Relaxed structures from a DFT study of SiH3 adsorbed on Si-terminated PtSi(011) (axes b < a < c)

They can include metastable forms and reference structures, such as a clean host or a free molecule. Learned potentials proposed many of the starting structures, and made any amorphous part.

A slab (H3Pt48Si49), relaxed in rev-vdW-DF2 with the first 48 atoms held:
100
Lattice="13.2958 0 0 -5.9615 11.8844 0 0 0 25" pbc="T T F"
Si 6.135 1.099 6
Si 12.101 1.52 6
Si 1.321 4.07 6
Si 7.286 4.491 6
Si -3.494 7.041 6
Si 2.472 7.462 6
Si 4.988 10.012 6
Si -2.342 10.433 6
Pt 3.877 0.831 6.859
Pt 8.06 2.352 6.859
Pt -0.938 3.802 6.859
Pt 3.245 5.323 6.859
Pt 7.544 6.773 6.859
Pt -1.569 8.294 6.859
Pt 2.729 9.744 6.859
Pt 6.912 11.265 6.859
Pt 10.164 0.376 7.21
Pt 1.167 1.826 7.21
Pt 5.35 3.347 7.21
Pt 9.648 4.797 7.21
Pt 0.535 6.318 7.21
Pt 4.834 7.768 7.21
Pt -4.279 9.289 7.21
Pt 0.019 10.739 7.21
Si 7.906 0.108 8.069
Si 10.422 2.658 8.069
Si 3.091 3.079 8.069
Si 5.607 5.629 8.069
Si -1.723 6.051 8.069
Si 0.793 8.601 8.069
Si 6.758 9.022 8.069
Si -4.021 11.572 8.069
Si 4.608 0.151 9.099
Si 7.124 2.701 9.099
Si -0.206 3.122 9.099
Si 2.31 5.672 9.099
Si 8.275 6.093 9.099
Si -2.505 8.643 9.099
Si 3.461 9.065 9.099
Si 5.977 11.615 9.099
Pt 0.567 0.984 9.958
Pt 4.866 2.433 9.958
Pt 9.049 3.955 9.958
Pt 0.051 5.405 9.958
Pt 4.234 6.926 9.958
Pt 8.533 8.376 9.958
Pt -0.58 9.897 9.958
Pt 3.719 11.347 9.958
Pt 6.953 0.473 10.265
Pt 11.175 1.969 10.265
Pt 2.141 3.443 10.261
Pt 6.364 4.94 10.264
Pt -2.688 6.421 10.267
Pt 1.548 7.914 10.267
Pt 5.808 9.385 10.268
Pt -3.266 10.881 10.264
Si 2.846 1.3 11.118
Si 8.943 1.64 11.122
Si -1.979 4.275 11.101
Si 4.132 4.609 11.121
Si 6.516 7.24 11.119
Si -0.692 7.592 11.113
Si 1.699 10.216 11.125
Si 7.8 10.55 11.118
Si -0.423 1.21 12.28
Si 5.54 1.645 12.291
Si 8.065 4.187 12.296
Si 0.725 4.611 12.292
Si 3.24 7.165 12.283
Si 9.224 7.571 12.284
Si -1.57 10.141 12.289
Si 4.392 10.548 12.291
Pt 10.546 0.97 13.036
Pt 1.545 2.427 13.049
Pt 5.733 3.956 13.044
Pt 0.908 6.922 13.033
Pt 5.226 8.361 13.046
Pt -3.896 9.882 13.04
Pt 10.04 5.384 13.096
Pt 0.407 11.345 13.052
Pt 3.578 0.425 13.195
Pt 7.845 1.895 13.207
Pt -1.24 3.385 13.167
Pt 3.028 4.872 13.203
Pt 7.269 6.367 13.195
Pt -1.78 7.856 13.214
Pt 2.436 9.332 13.2
Pt 6.699 10.804 13.2
Si -0.99 5.697 14.119
Si 1.303 0.161 14.161
Si 3.819 2.716 14.161
Si 9.787 3.129 14.156
Si 4.978 6.111 14.154
Si 7.499 8.655 14.166
Si 0.154 9.083 14.154
Si 2.677 11.625 14.174
Si -0.45 5.332 16.373
H 0.744 4.442 16.468
H -1.615 4.685 17.049
H -0.149 6.65 17.011

A slab (H3Pt48Si49), relaxed in rev-vdW-DF2 with the first 48 atoms held:
100
Lattice="13.2958 0 0 -5.9615 11.8844 0 0 0 25" pbc="T T F"
Si 6.135 1.099 6
Si 12.101 1.52 6
Si 1.321 4.07 6
Si 7.286 4.491 6
Si -3.494 7.041 6
Si 2.472 7.462 6
Si 4.988 10.012 6
Si -2.342 10.433 6
Pt 3.877 0.831 6.859
Pt 8.06 2.352 6.859
Pt -0.938 3.802 6.859
Pt 3.245 5.323 6.859
Pt 7.544 6.773 6.859
Pt -1.569 8.294 6.859
Pt 2.729 9.744 6.859
Pt 6.912 11.265 6.859
Pt 10.164 0.376 7.21
Pt 1.167 1.826 7.21
Pt 5.35 3.347 7.21
Pt 9.648 4.797 7.21
Pt 0.535 6.318 7.21
Pt 4.834 7.768 7.21
Pt -4.279 9.289 7.21
Pt 0.019 10.739 7.21
Si 7.906 0.108 8.069
Si 10.422 2.658 8.069
Si 3.091 3.079 8.069
Si 5.607 5.629 8.069
Si -1.723 6.051 8.069
Si 0.793 8.601 8.069
Si 6.758 9.022 8.069
Si -4.021 11.572 8.069
Si 4.608 0.151 9.099
Si 7.124 2.701 9.099
Si -0.206 3.122 9.099
Si 2.31 5.672 9.099
Si 8.275 6.093 9.099
Si -2.505 8.643 9.099
Si 3.461 9.065 9.099
Si 5.977 11.615 9.099
Pt 0.567 0.984 9.958
Pt 4.866 2.433 9.958
Pt 9.049 3.955 9.958
Pt 0.051 5.405 9.958
Pt 4.234 6.926 9.958
Pt 8.533 8.376 9.958
Pt -0.58 9.897 9.958
Pt 3.719 11.347 9.958
Pt 6.954 0.473 10.265
Pt 11.175 1.969 10.265
Pt 2.141 3.442 10.26
Pt 6.364 4.94 10.264
Pt -2.688 6.421 10.267
Pt 1.548 7.914 10.267
Pt 5.808 9.385 10.268
Pt -3.266 10.882 10.264
Si 2.846 1.3 11.118
Si 8.943 1.64 11.122
Si -1.978 4.275 11.101
Si 4.132 4.609 11.121
Si 6.516 7.24 11.119
Si -0.692 7.592 11.114
Si 1.699 10.216 11.125
Si 7.8 10.55 11.118
Si -0.423 1.21 12.28
Si 5.541 1.646 12.291
Si 8.065 4.187 12.296
Si 0.725 4.611 12.292
Si 3.24 7.166 12.283
Si 9.224 7.571 12.283
Si -1.57 10.142 12.289
Si 4.392 10.549 12.291
Pt 10.546 0.97 13.036
Pt 1.546 2.428 13.049
Pt 5.733 3.957 13.044
Pt 0.908 6.923 13.033
Pt 5.227 8.362 13.046
Pt -3.895 9.883 13.04
Pt 10.04 5.385 13.096
Pt 0.407 11.346 13.052
Pt 3.579 0.426 13.196
Pt 7.845 1.896 13.207
Pt -1.24 3.386 13.168
Pt 3.028 4.873 13.203
Pt 7.269 6.367 13.195
Pt -1.78 7.857 13.214
Pt 2.436 9.333 13.2
Pt 6.7 10.805 13.2
Si -0.989 5.698 14.118
Si 1.304 0.162 14.161
Si 3.819 2.717 14.161
Si 9.788 3.13 14.157
Si 4.979 6.111 14.154
Si 7.499 8.655 14.166
Si 0.155 9.083 14.155
Si 2.678 11.626 14.172
Si -0.454 5.333 16.374
H 0.727 4.427 16.47
H -1.63 4.704 17.049
H -0.14 6.649 17.009

A slab (H3Pt48Si49), relaxed in rev-vdW-DF2 with the first 48 atoms held:
100
Lattice="13.2958 0 0 -5.9615 11.8844 0 0 0 25" pbc="T T F"
Si 6.135 1.099 6
Si 12.101 1.52 6
Si 1.321 4.07 6
Si 7.286 4.491 6
Si -3.494 7.041 6
Si 2.472 7.462 6
Si 4.988 10.012 6
Si -2.342 10.433 6
Pt 3.877 0.831 6.859
Pt 8.06 2.352 6.859
Pt -0.938 3.802 6.859
Pt 3.245 5.323 6.859
Pt 7.544 6.773 6.859
Pt -1.569 8.294 6.859
Pt 2.729 9.744 6.859
Pt 6.912 11.265 6.859
Pt 10.164 0.376 7.21
Pt 1.167 1.826 7.21
Pt 5.35 3.347 7.21
Pt 9.648 4.797 7.21
Pt 0.535 6.318 7.21
Pt 4.834 7.768 7.21
Pt -4.279 9.289 7.21
Pt 0.019 10.739 7.21
Si 7.906 0.108 8.069
Si 10.422 2.658 8.069
Si 3.091 3.079 8.069
Si 5.607 5.629 8.069
Si -1.723 6.051 8.069
Si 0.793 8.601 8.069
Si 6.758 9.022 8.069
Si -4.021 11.572 8.069
Si 4.608 0.151 9.099
Si 7.124 2.701 9.099
Si -0.206 3.122 9.099
Si 2.31 5.672 9.099
Si 8.275 6.093 9.099
Si -2.505 8.643 9.099
Si 3.461 9.065 9.099
Si 5.977 11.615 9.099
Pt 0.567 0.984 9.958
Pt 4.866 2.433 9.958
Pt 9.049 3.955 9.958
Pt 0.051 5.405 9.958
Pt 4.234 6.926 9.958
Pt 8.533 8.376 9.958
Pt -0.58 9.897 9.958
Pt 3.719 11.347 9.958
Pt 6.955 0.471 10.26
Pt 11.178 1.969 10.264
Pt 2.127 3.45 10.267
Pt 6.362 4.943 10.267
Pt -2.673 6.414 10.268
Pt 1.548 7.91 10.264
Pt 5.806 9.386 10.265
Pt -3.268 10.883 10.265
Si 2.836 1.304 11.101
Si 8.946 1.638 11.121
Si -1.966 4.269 11.119
Si 4.122 4.621 11.113
Si 6.514 7.245 11.125
Si -0.681 7.579 11.118
Si 1.699 10.214 11.118
Si 7.795 10.553 11.122
Si -0.417 1.216 12.296
Si 5.54 1.64 12.292
Si 8.054 4.194 12.283
Si 0.742 4.6 12.283
Si 3.244 7.171 12.289
Si 9.206 7.577 12.291
Si -1.57 10.123 12.28
Si 4.393 10.559 12.291
Pt 10.547 0.985 13.044
Pt 5.722 3.951 13.032
Pt 10.041 5.39 13.046
Pt 0.919 6.912 13.04
Pt -3.897 9.883 13.036
Pt 0.398 11.341 13.049
Pt 1.558 2.413 13.097
Pt 5.221 8.374 13.052
Pt 3.575 0.415 13.168
Pt 7.842 1.901 13.203
Pt -1.213 3.396 13.196
Pt 3.034 4.886 13.214
Pt 7.25 6.362 13.2
Pt -1.782 7.833 13.2
Pt 2.431 9.339 13.195
Pt 6.698 10.809 13.207
Si 3.824 2.727 14.119
Si 1.306 0.158 14.156
Si 9.793 3.14 14.154
Si -0.983 5.684 14.166
Si 4.969 6.112 14.153
Si 7.492 8.655 14.174
Si 0.156 9.075 14.161
Si 2.672 11.63 14.161
Si 4.369 2.379 16.375
H 5.575 1.506 16.475
H 4.651 3.706 17.003
H 3.212 1.725 17.056

A slab (H3Pt48Si49), relaxed in rev-vdW-DF2 with the first 48 atoms held:
100
Lattice="13.2958 0 0 -5.9615 11.8844 0 0 0 25" pbc="T T F"
Si 6.135 1.099 6
Si 12.101 1.52 6
Si 1.321 4.07 6
Si 7.286 4.491 6
Si -3.494 7.041 6
Si 2.472 7.462 6
Si 4.988 10.012 6
Si -2.342 10.433 6
Pt 3.877 0.831 6.859
Pt 8.06 2.352 6.859
Pt -0.938 3.802 6.859
Pt 3.245 5.323 6.859
Pt 7.544 6.773 6.859
Pt -1.569 8.294 6.859
Pt 2.729 9.744 6.859
Pt 6.912 11.265 6.859
Pt 10.164 0.376 7.21
Pt 1.167 1.826 7.21
Pt 5.35 3.347 7.21
Pt 9.648 4.797 7.21
Pt 0.535 6.318 7.21
Pt 4.834 7.768 7.21
Pt -4.279 9.289 7.21
Pt 0.019 10.739 7.21
Si 7.906 0.108 8.069
Si 10.422 2.658 8.069
Si 3.091 3.079 8.069
Si 5.607 5.629 8.069
Si -1.723 6.051 8.069
Si 0.793 8.601 8.069
Si 6.758 9.022 8.069
Si -4.021 11.572 8.069
Si 4.608 0.151 9.099
Si 7.124 2.701 9.099
Si -0.206 3.122 9.099
Si 2.31 5.672 9.099
Si 8.275 6.093 9.099
Si -2.505 8.643 9.099
Si 3.461 9.065 9.099
Si 5.977 11.615 9.099
Pt 0.567 0.984 9.958
Pt 4.866 2.433 9.958
Pt 9.049 3.955 9.958
Pt 0.051 5.405 9.958
Pt 4.234 6.926 9.958
Pt 8.533 8.376 9.958
Pt -0.58 9.897 9.958
Pt 3.719 11.347 9.958
Pt 6.955 0.471 10.26
Pt 11.178 1.969 10.264
Pt 2.127 3.45 10.267
Pt 6.362 4.943 10.267
Pt -2.673 6.414 10.267
Pt 1.548 7.91 10.264
Pt 5.806 9.386 10.265
Pt -3.268 10.883 10.265
Si 2.836 1.304 11.101
Si 8.946 1.638 11.121
Si -1.965 4.269 11.119
Si 4.122 4.621 11.113
Si 6.514 7.245 11.125
Si -0.681 7.579 11.118
Si 1.699 10.214 11.119
Si 7.796 10.553 11.122
Si -0.417 1.216 12.296
Si 5.54 1.64 12.292
Si 8.054 4.194 12.283
Si 0.742 4.6 12.284
Si 3.244 7.171 12.289
Si 9.206 7.577 12.291
Si -1.57 10.123 12.28
Si 4.393 10.559 12.291
Pt 10.547 0.985 13.044
Pt 5.722 3.951 13.033
Pt 10.041 5.39 13.046
Pt 0.919 6.912 13.04
Pt -3.897 9.883 13.036
Pt 0.398 11.341 13.05
Pt 1.559 2.413 13.096
Pt 5.221 8.374 13.052
Pt 3.575 0.414 13.167
Pt 7.842 1.901 13.204
Pt -1.213 3.396 13.195
Pt 3.034 4.885 13.214
Pt 7.25 6.362 13.2
Pt -1.782 7.833 13.2
Pt 2.431 9.339 13.195
Pt 6.697 10.808 13.207
Si 3.824 2.726 14.119
Si 1.306 0.158 14.156
Si 9.793 3.14 14.154
Si -0.983 5.684 14.166
Si 4.968 6.112 14.153
Si 7.492 8.655 14.173
Si 0.156 9.075 14.161
Si 2.672 11.63 14.161
Si 4.367 2.371 16.375
H 5.577 1.503 16.473
H 3.212 1.705 17.05
H 4.638 3.696 17.01
